Relaxed structures from a DFT study of these cases:
- the reaction Ti(acac)2* + Hacac(g) → Ti(acac)3* + H* (on O) at a top Ti atom (originally bonded to 5 O) on bare rutile TiO2(110)
- a top Ti atom (originally bonded to 5 O) carrying 2 acac (the surface has 2 H on its O atoms) on bare rutile TiO2(110)
- a top Ti atom (originally bonded to 5 O) carrying 3 acac (the surface has 3 H on its O atoms) on bare rutile TiO2(110)

They can include metastable forms and reference structures, such as a clean host or a free molecule. Learned potentials proposed many of the starting structures, and made any amorphous part.

A slab (C15H36O84Ti36), relaxed in r2SCAN+rVV10 with the first 54 atoms held:
171
Lattice="10.9719 0 0 3.3121 10.4601 0 0 0 30" pbc="T T F"
H 0.693 0.504 6
H 3.074 2.247 6
H 5.455 3.991 6
H 7.835 5.734 6
H 10.216 7.477 6
H 12.597 9.221 6
H 6.201 1.511 6.433
O 2.484 1.582 6.391
O 4.865 3.325 6.391
H 8.581 3.255 6.433
H 10.962 4.998 6.433
O 7.245 5.068 6.391
H 2.371 6.741 6.433
O 9.626 6.812 6.391
H 4.751 8.485 6.433
O 12.007 8.555 6.391
H 7.132 10.228 6.433
O 3.415 10.299 6.391
O 6.676 0.872 7.001
O 9.057 2.615 7.001
O 11.438 4.358 7.001
O 2.846 6.102 7.001
O 5.227 7.845 7.001
O 7.608 9.588 7.001
Ti 0 0 8.27
Ti 5.486 0 8.27
O 9.032 0.152 8.27
O 4.321 1.591 8.27
Ti 2.381 1.743 8.27
Ti 7.867 1.743 8.27
O 11.413 1.895 8.27
O 6.701 3.335 8.27
Ti 4.761 3.487 8.27
Ti 10.247 3.487 8.27
O 2.821 3.639 8.27
O 9.082 5.078 8.27
Ti 1.656 5.23 8.27
Ti 7.142 5.23 8.27
O 5.202 5.382 8.27
O 11.463 6.821 8.27
Ti 4.037 6.973 8.27
Ti 9.523 6.973 8.27
O 7.583 7.125 8.27
O 2.871 8.565 8.27
Ti 6.417 8.717 8.27
Ti 11.903 8.717 8.27
O 9.963 8.869 8.27
O 5.252 10.308 8.27
O 6.676 0.872 9.538
O 9.057 2.615 9.538
O 11.438 4.358 9.538
O 2.846 6.102 9.538
O 5.227 7.845 9.538
O 7.608 9.588 9.538
O 2.404 1.716 10.283
O 4.784 3.475 10.277
O 7.17 5.222 10.295
O 9.537 6.958 10.298
O 11.927 8.706 10.286
O 3.34 10.453 10.283
Ti 5.949 4.287 11.423
Ti 10.776 7.809 11.45
Ti 13.199 9.597 11.432
O 8.635 0.704 11.532
O 11.013 2.46 11.542
O 7.125 2.758 11.546
O 2.423 4.205 11.527
O 4.799 5.927 11.515
Ti 8.37 6.039 11.49
O 7.188 7.677 11.54
O 3.298 7.989 11.543
O 9.563 9.416 11.539
Ti 6.717 0.834 11.63
Ti 1.291 0.897 11.627
O 4.763 1.006 11.56
Ti 3.546 2.508 11.565
Ti 11.486 4.314 11.589
O 9.518 4.522 11.564
Ti 2.892 6.07 11.595
O 11.882 6.249 11.556
Ti 5.274 7.828 11.578
Ti 7.649 9.559 11.628
O 5.678 9.712 11.572
Ti 9.075 2.583 11.667
O 2.402 1.754 12.776
O 4.793 3.479 12.806
O 7.154 5.231 12.844
O 9.528 6.993 12.829
O 11.899 8.713 12.811
O 3.314 10.445 12.828
O 6.727 0.847 13.537
O 9.063 2.603 13.517
O 11.485 4.322 13.544
O 2.872 6.086 13.524
O 5.248 7.756 13.516
O 7.627 9.582 13.548
Ti 4.826 3.418 14.615
Ti 9.494 6.995 14.632
Ti 11.921 8.72 14.6
Ti 0.109 0.003 14.683
Ti 7.183 5.216 14.658
Ti 4.06 6.941 14.71
Ti 7.842 1.615 14.937
H 2.476 2.849 14.932
Ti 10.335 3.384 14.859
O 9.088 5.109 14.9
O 2.829 8.501 14.909
Ti 6.477 8.819 14.907
O 5.145 10.081 14.947
Ti 5.445 0.075 15.004
O 9.045 0.077 14.967
O 4.544 1.698 15.016
O 11.214 1.804 14.984
O 6.74 3.366 14.959
O 2.915 3.711 15.033
Ti 12.507 5.215 14.967
O 5.238 5.351 14.965
O 11.45 6.829 14.953
O 7.616 7.093 14.964
O 10.009 8.806 14.992
O 6.752 0.832 16.112
O 11.439 4.318 16.067
O 2.841 6.114 16.123
O 7.59 9.616 16.08
O 9.015 2.648 16.17
O 5.206 7.757 16.158
H 8.535 3.342 16.697
H 3.367 5.669 16.811
H 2.827 1.35 16.954
H 10.373 0.754 17.335
H 1.31 2.206 17.346
H 11.944 8.05 17.358
H 11.694 9.841 17.404
H 5.903 3.247 17.491
O 7.988 4.708 17.521
H 4.141 3.313 17.645
C 3.335 10.358 17.574
C 2.014 1.447 17.681
C 1.389 0.104 17.828
C 12.205 8.99 17.858
C 13.691 9.133 17.879
O 4.787 5.732 17.988
O 7.149 7.367 17.98
Ti 5.298 7.68 17.968
C 5.08 3.409 18.196
O 3.367 8.096 18.237
H 8.715 9.536 18.186
O 5.483 9.631 18.22
H 10.798 4.096 18.274
C 8.91 5.068 18.281
C 8.309 7.489 18.535
H 2.463 1.733 18.636
H 9.456 3.039 18.737
C 9.166 6.422 18.677
C 9.864 4.042 18.842
C 5.206 4.788 18.75
H 11.858 8.884 18.89
H 5.139 2.637 18.96
C 8.648 8.854 19.038
H 10.087 6.603 19.218
H 9.582 8.86 19.597
H 7.831 9.218 19.666
H 10.089 4.252 19.889
C 5.734 5.02 20.018
O 5.452 7.362 19.991
H 6.048 4.169 20.605
C 5.785 6.294 20.597
C 6.233 6.459 22.018
H 7.108 7.113 22.039
H 6.478 5.511 22.491
H 5.447 6.962 22.584

A slab (C15H36O84Ti36), relaxed in r2SCAN+rVV10 with the first 54 atoms held:
171
Lattice="10.9719 0 0 3.3121 10.4601 0 0 0 30" pbc="T T F"
H 0.693 0.504 6
H 3.074 2.247 6
H 5.455 3.991 6
H 7.835 5.734 6
H 10.216 7.477 6
H 12.597 9.221 6
H 6.201 1.511 6.433
O 2.484 1.582 6.391
O 4.865 3.325 6.391
H 8.581 3.255 6.433
H 10.962 4.998 6.433
O 7.245 5.068 6.391
H 2.371 6.741 6.433
O 9.626 6.812 6.391
H 4.751 8.485 6.433
O 12.007 8.555 6.391
H 7.132 10.228 6.433
O 3.415 10.299 6.391
O 6.676 0.872 7.001
O 9.057 2.615 7.001
O 11.438 4.358 7.001
O 2.846 6.102 7.001
O 5.227 7.845 7.001
O 7.608 9.588 7.001
Ti 0 0 8.27
Ti 5.486 0 8.27
O 9.032 0.152 8.27
O 4.321 1.591 8.27
Ti 2.381 1.743 8.27
Ti 7.867 1.743 8.27
O 11.413 1.895 8.27
O 6.701 3.335 8.27
Ti 4.761 3.487 8.27
Ti 10.247 3.487 8.27
O 2.821 3.639 8.27
O 9.082 5.078 8.27
Ti 1.656 5.23 8.27
Ti 7.142 5.23 8.27
O 5.202 5.382 8.27
O 11.463 6.821 8.27
Ti 4.037 6.973 8.27
Ti 9.523 6.973 8.27
O 7.583 7.125 8.27
O 2.871 8.565 8.27
Ti 6.417 8.717 8.27
Ti 11.903 8.717 8.27
O 9.963 8.869 8.27
O 5.252 10.308 8.27
O 6.676 0.872 9.538
O 9.057 2.615 9.538
O 11.438 4.358 9.538
O 2.846 6.102 9.538
O 5.227 7.845 9.538
O 7.608 9.588 9.538
O 2.401 1.721 10.279
O 4.796 3.474 10.286
O 7.171 5.215 10.316
O 9.527 6.941 10.303
O 11.927 8.699 10.279
O 3.342 10.446 10.28
Ti 5.952 4.296 11.448
Ti 10.739 7.784 11.414
Ti 13.176 9.585 11.416
O 8.641 0.703 11.521
O 11.018 2.458 11.536
O 2.433 4.203 11.521
O 4.804 5.93 11.517
O 7.191 7.676 11.537
O 3.304 7.996 11.547
O 9.562 9.405 11.523
Ti 1.274 0.911 11.596
O 4.763 1.005 11.557
Ti 3.558 2.497 11.555
Ti 9.069 2.584 11.642
O 7.125 2.757 11.568
Ti 11.469 4.325 11.629
O 9.524 4.519 11.577
Ti 2.891 6.04 11.573
Ti 8.316 6.017 11.569
O 11.895 6.251 11.554
Ti 5.248 7.843 11.583
Ti 7.649 9.541 11.596
O 5.678 9.715 11.567
Ti 6.718 0.825 11.661
O 10.959 0.004 12.817
O 2.411 1.727 12.778
O 4.763 3.489 12.811
O 9.547 6.993 12.835
O 11.902 8.713 12.803
O 7.162 5.243 12.899
O 6.729 0.807 13.526
O 9.079 2.591 13.504
O 11.519 4.334 13.539
O 2.89 6.09 13.523
O 5.266 7.763 13.521
O 7.64 9.561 13.533
H 2.394 0.538 14.488
Ti 10.987 0.079 14.645
Ti 4.804 3.406 14.606
Ti 9.551 6.945 14.632
Ti 11.912 8.72 14.576
Ti 4.019 6.995 14.688
Ti 7.148 5.191 14.82
O 5.258 10.204 14.836
O 9.075 0.08 14.941
O 11.317 1.802 14.935
O 6.713 3.324 14.865
Ti 10.265 3.379 14.921
O 9.136 5.108 14.863
O 2.863 8.532 14.892
Ti 6.608 8.723 14.891
Ti 5.519 0.09 14.988
O 4.515 1.678 14.984
Ti 7.892 1.717 14.974
H 2.433 2.873 14.973
Ti 12.505 5.19 14.973
O 5.256 5.349 15.003
O 11.478 6.834 14.952
O 7.654 7.096 14.969
O 10.037 8.804 14.992
O 2.909 3.713 15.075
O 6.764 0.841 16.112
O 9.06 2.6 16.056
O 11.439 4.315 16.089
O 2.849 6.142 16.11
O 5.204 7.871 16.128
O 7.626 9.608 16.056
H 3.383 5.736 16.814
H 2.886 1.499 17.026
O 7.455 4.984 16.955
H 10.385 0.899 17.271
H 1.338 2.351 17.31
H 11.916 8.205 17.4
H 11.698 9.998 17.36
C 0.032 0.041 17.509
H 5.755 3.344 17.557
C 2.018 1.59 17.688
H 4 3.494 17.714
C 8.418 5.083 17.745
C 1.392 0.245 17.793
C 12.208 9.164 17.841
C 13.693 9.283 17.826
O 7.122 7.539 17.928
Ti 5.285 7.827 17.938
O 4.738 5.884 18.012
C 9.089 6.319 18.037
H 9.185 9.437 17.968
C 8.378 7.489 18.197
O 3.358 8.241 18.183
O 5.477 9.77 18.194
H 8.268 3.017 18.304
C 4.942 3.556 18.262
H 9.913 3.678 18.276
C 8.872 3.89 18.534
H 10.085 6.265 18.459
H 2.396 1.873 18.674
C 5.133 4.941 18.784
C 8.968 8.732 18.777
H 11.898 9.124 18.889
H 4.966 2.8 19.045
H 9.88 8.519 19.329
H 8.231 9.206 19.426
H 8.836 4.13 19.6
C 5.698 5.179 20.035
O 5.454 7.525 19.975
H 5.986 4.331 20.639
C 5.772 6.464 20.594
C 6.227 6.641 22.012
H 7.122 7.267 22.02
H 6.442 5.694 22.503
H 5.458 7.179 22.57

A slab (C15H36O84Ti36), relaxed in r2SCAN+rVV10 with the first 54 atoms held:
171
Lattice="10.9719 0 0 3.3121 10.4601 0 0 0 30" pbc="T T F"
H 0.693 0.504 6
H 3.074 2.247 6
H 5.455 3.991 6
H 7.835 5.734 6
H 10.216 7.477 6
H 12.597 9.221 6
H 6.201 1.511 6.433
O 2.484 1.582 6.391
O 4.865 3.325 6.391
H 8.581 3.255 6.433
H 10.962 4.998 6.433
O 7.245 5.068 6.391
H 2.371 6.741 6.433
O 9.626 6.812 6.391
H 4.751 8.485 6.433
O 12.007 8.555 6.391
H 7.132 10.228 6.433
O 3.415 10.299 6.391
O 6.676 0.872 7.001
O 9.057 2.615 7.001
O 11.438 4.358 7.001
O 2.846 6.102 7.001
O 5.227 7.845 7.001
O 7.608 9.588 7.001
Ti 0 0 8.27
Ti 5.486 0 8.27
O 9.032 0.152 8.27
O 4.321 1.591 8.27
Ti 2.381 1.743 8.27
Ti 7.867 1.743 8.27
O 11.413 1.895 8.27
O 6.701 3.335 8.27
Ti 4.761 3.487 8.27
Ti 10.247 3.487 8.27
O 2.821 3.639 8.27
O 9.082 5.078 8.27
Ti 1.656 5.23 8.27
Ti 7.142 5.23 8.27
O 5.202 5.382 8.27
O 11.463 6.821 8.27
Ti 4.037 6.973 8.27
Ti 9.523 6.973 8.27
O 7.583 7.125 8.27
O 2.871 8.565 8.27
Ti 6.417 8.717 8.27
Ti 11.903 8.717 8.27
O 9.963 8.869 8.27
O 5.252 10.308 8.27
O 6.676 0.872 9.538
O 9.057 2.615 9.538
O 11.438 4.358 9.538
O 2.846 6.102 9.538
O 5.227 7.845 9.538
O 7.608 9.588 9.538
O 2.399 1.724 10.285
O 4.781 3.478 10.277
O 7.167 5.223 10.295
O 9.538 6.96 10.298
O 11.925 8.708 10.286
O 3.337 10.456 10.283
Ti 5.918 4.319 11.424
Ti 13.171 9.627 11.43
O 8.635 0.706 11.539
O 7.124 2.76 11.541
O 2.422 4.208 11.537
O 4.801 5.929 11.522
Ti 8.329 6.085 11.488
O 7.188 7.678 11.546
Ti 10.734 7.86 11.451
O 3.298 7.991 11.538
O 9.564 9.418 11.543
Ti 1.264 0.93 11.623
Ti 6.693 0.867 11.632
O 4.76 1.01 11.554
Ti 3.516 2.542 11.571
O 11.009 2.464 11.55
Ti 11.441 4.353 11.586
O 9.517 4.526 11.558
Ti 2.855 6.077 11.599
O 11.885 6.253 11.556
Ti 5.232 7.846 11.578
Ti 7.615 9.587 11.629
O 5.679 9.718 11.562
Ti 9.058 2.606 11.667
O 2.398 1.753 12.778
O 4.801 3.468 12.808
O 7.164 5.225 12.841
O 9.532 6.992 12.829
O 11.907 8.708 12.811
O 3.317 10.441 12.827
O 6.714 0.865 13.539
O 9.049 2.619 13.521
O 11.462 4.342 13.547
O 2.875 6.088 13.531
O 5.23 7.783 13.516
O 7.616 9.598 13.546
Ti 4.813 3.421 14.621
Ti 9.484 7.013 14.631
Ti 11.927 8.722 14.599
Ti 7.196 5.211 14.654
Ti 4.083 6.911 14.713
Ti 3.412 10.458 14.678
Ti 7.834 1.623 14.94
H 2.457 2.853 14.87
Ti 10.326 3.383 14.861
O 9.083 5.121 14.912
O 5.24 5.362 14.933
O 2.822 8.52 14.935
Ti 6.465 8.831 14.903
Ti 5.441 0.077 15.009
O 9.034 0.09 14.961
O 4.537 1.706 15.029
O 11.2 1.808 14.987
O 6.73 3.375 14.975
O 2.894 3.716 14.978
Ti 12.491 5.216 14.966
O 11.435 6.844 14.974
O 7.607 7.101 14.951
O 10 8.822 14.983
O 5.138 10.097 14.967
O 6.746 0.835 16.116
O 11.43 4.33 16.073
O 2.845 6.101 16.107
O 5.218 7.76 16.146
O 7.585 9.62 16.082
O 9.008 2.656 16.179
H 8.531 3.349 16.707
H 2.731 6.575 16.943
H 2.821 1.32 16.981
H 10.358 0.757 17.401
H 1.309 2.187 17.364
H 11.849 8.096 17.358
H 11.683 9.887 17.403
O 7.992 4.727 17.548
H 5.904 3.255 17.576
C 3.316 10.353 17.619
C 2.007 1.426 17.708
H 4.143 3.362 17.689
C 12.172 9.021 17.849
C 1.374 0.088 17.863
C 13.664 9.12 17.85
O 4.886 5.752 18.001
O 7.175 7.385 17.998
Ti 5.33 7.658 17.955
O 3.323 8.038 18.117
H 10.72 3.972 18.203
H 8.765 9.54 18.199
C 5.07 3.434 18.263
C 8.913 5.075 18.314
O 5.456 9.609 18.254
C 8.333 7.5 18.561
H 2.458 1.718 18.66
C 9.179 6.427 18.714
C 5.198 4.815 18.811
H 9.367 3.056 18.878
C 9.851 4.031 18.867
H 11.842 8.936 18.889
H 5.093 2.666 19.035
C 8.675 8.867 19.057
H 10.096 6.602 19.262
H 9.597 8.87 19.634
H 7.849 9.244 19.665
H 10.201 4.293 19.866
O 5.409 7.411 19.999
C 5.613 5.061 20.12
C 5.659 6.353 20.66
H 5.843 4.22 20.758
C 6.004 6.552 22.106
H 6.905 7.166 22.172
H 6.167 5.613 22.629
H 5.202 7.111 22.592

A slab (C15H36O84Ti36), relaxed in r2SCAN+rVV10 with the first 54 atoms held:
171
Lattice="10.9719 0 0 3.3121 10.4601 0 0 0 30" pbc="T T F"
H 0.693 0.504 6
H 3.074 2.247 6
H 5.455 3.991 6
H 7.835 5.734 6
H 10.216 7.477 6
H 12.597 9.221 6
H 6.201 1.511 6.433
O 2.484 1.582 6.391
O 4.865 3.325 6.391
H 8.581 3.255 6.433
H 10.962 4.998 6.433
O 7.245 5.068 6.391
H 2.371 6.741 6.433
O 9.626 6.812 6.391
H 4.751 8.485 6.433
O 12.007 8.555 6.391
H 7.132 10.228 6.433
O 3.415 10.299 6.391
O 6.676 0.872 7.001
O 9.057 2.615 7.001
O 11.438 4.358 7.001
O 2.846 6.102 7.001
O 5.227 7.845 7.001
O 7.608 9.588 7.001
Ti 0 0 8.27
Ti 5.486 0 8.27
O 9.032 0.152 8.27
O 4.321 1.591 8.27
Ti 2.381 1.743 8.27
Ti 7.867 1.743 8.27
O 11.413 1.895 8.27
O 6.701 3.335 8.27
Ti 4.761 3.487 8.27
Ti 10.247 3.487 8.27
O 2.821 3.639 8.27
O 9.082 5.078 8.27
Ti 1.656 5.23 8.27
Ti 7.142 5.23 8.27
O 5.202 5.382 8.27
O 11.463 6.821 8.27
Ti 4.037 6.973 8.27
Ti 9.523 6.973 8.27
O 7.583 7.125 8.27
O 2.871 8.565 8.27
Ti 6.417 8.717 8.27
Ti 11.903 8.717 8.27
O 9.963 8.869 8.27
O 5.252 10.308 8.27
O 6.676 0.872 9.538
O 9.057 2.615 9.538
O 11.438 4.358 9.538
O 2.846 6.102 9.538
O 5.227 7.845 9.538
O 7.608 9.588 9.538
O 2.4 1.715 10.274
O 4.799 3.485 10.279
O 7.17 5.22 10.313
O 9.53 6.947 10.301
O 11.929 8.701 10.279
O 3.336 10.448 10.28
Ti 10.733 7.8 11.42
Ti 13.168 9.609 11.425
O 8.635 0.702 11.53
O 4.761 1.004 11.545
Ti 3.538 2.522 11.545
O 11.012 2.458 11.543
O 2.43 4.207 11.522
Ti 5.948 4.309 11.452
O 4.803 5.934 11.525
O 7.186 7.68 11.536
Ti 5.235 7.841 11.533
O 3.309 7.991 11.542
O 9.561 9.414 11.522
Ti 6.707 0.847 11.631
Ti 1.276 0.915 11.622
O 7.126 2.756 11.558
Ti 11.458 4.333 11.626
O 9.521 4.518 11.575
Ti 8.306 6.038 11.573
Ti 2.873 6.057 11.589
O 11.891 6.25 11.555
Ti 7.646 9.56 11.583
O 5.68 9.711 11.568
Ti 9.071 2.597 11.651
O 2.41 1.751 12.764
O 4.777 3.474 12.806
O 9.536 7.008 12.833
O 11.904 8.713 12.803
O 3.325 10.439 12.82
O 7.161 5.243 12.89
O 6.702 0.828 13.527
O 9.07 2.59 13.511
O 11.493 4.336 13.542
O 2.872 6.092 13.524
O 5.257 7.757 13.526
O 7.635 9.577 13.538
Ti 4.813 3.434 14.607
Ti 9.49 7.019 14.639
Ti 11.927 8.729 14.582
Ti 0.113 0.032 14.665
Ti 4.013 6.929 14.728
Ti 6.425 8.782 14.714
Ti 7.204 5.197 14.822
O 9.079 0.077 14.946
Ti 5.551 0.167 14.939
O 11.305 1.803 14.944
H 2.444 2.862 14.85
O 6.722 3.338 14.871
Ti 10.298 3.351 14.925
O 9.108 5.133 14.871
O 7.615 7.124 14.949
O 2.843 8.498 14.91
Ti 7.94 1.712 14.985
O 2.891 3.713 15.01
Ti 12.469 5.205 14.97
O 5.22 5.334 14.994
O 11.452 6.842 14.96
O 10.014 8.829 14.993
O 5.177 10.065 14.953
O 4.534 1.698 15.061
O 6.767 0.837 16.108
O 9.06 2.609 16.074
O 11.424 4.321 16.097
O 2.831 6.115 16.132
O 5.199 7.767 16.147
O 7.603 9.601 16.116
H 3.364 5.691 16.826
H 7.099 10.04 16.816
H 2.738 1.614 16.853
O 7.448 4.988 16.979
H 10.347 0.898 17.325
H 1.235 2.392 17.375
H 11.949 8.167 17.405
H 11.7 9.956 17.369
C 10.984 0.049 17.549
C 1.967 1.629 17.632
H 5.782 3.331 17.614
C 1.38 0.267 17.746
H 4.03 3.454 17.783
C 8.411 5.083 17.766
Ti 5.288 7.794 17.929
C 12.217 9.129 17.855
C 13.698 9.277 17.854
O 4.742 5.855 18.041
O 7.13 7.553 17.963
H 9.318 9.387 17.965
C 9.09 6.316 18.056
O 5.519 9.794 18.056
C 8.39 7.49 18.218
O 3.382 8.248 18.213
H 8.263 3.015 18.322
C 4.973 3.536 18.326
H 9.907 3.682 18.303
H 10.092 6.258 18.463
H 2.458 1.871 18.578
C 8.863 3.889 18.557
C 5.145 4.93 18.83
C 9.004 8.731 18.783
H 11.894 9.079 18.898
H 5.014 2.79 19.118
H 9.868 8.498 19.401
H 8.257 9.265 19.371
H 8.82 4.128 19.623
O 5.437 7.536 19.987
C 5.7 5.193 20.081
C 5.757 6.488 20.623
H 5.996 4.357 20.698
C 6.193 6.684 22.045
H 7.06 7.349 22.061
H 6.442 5.748 22.54
H 5.397 7.188 22.596
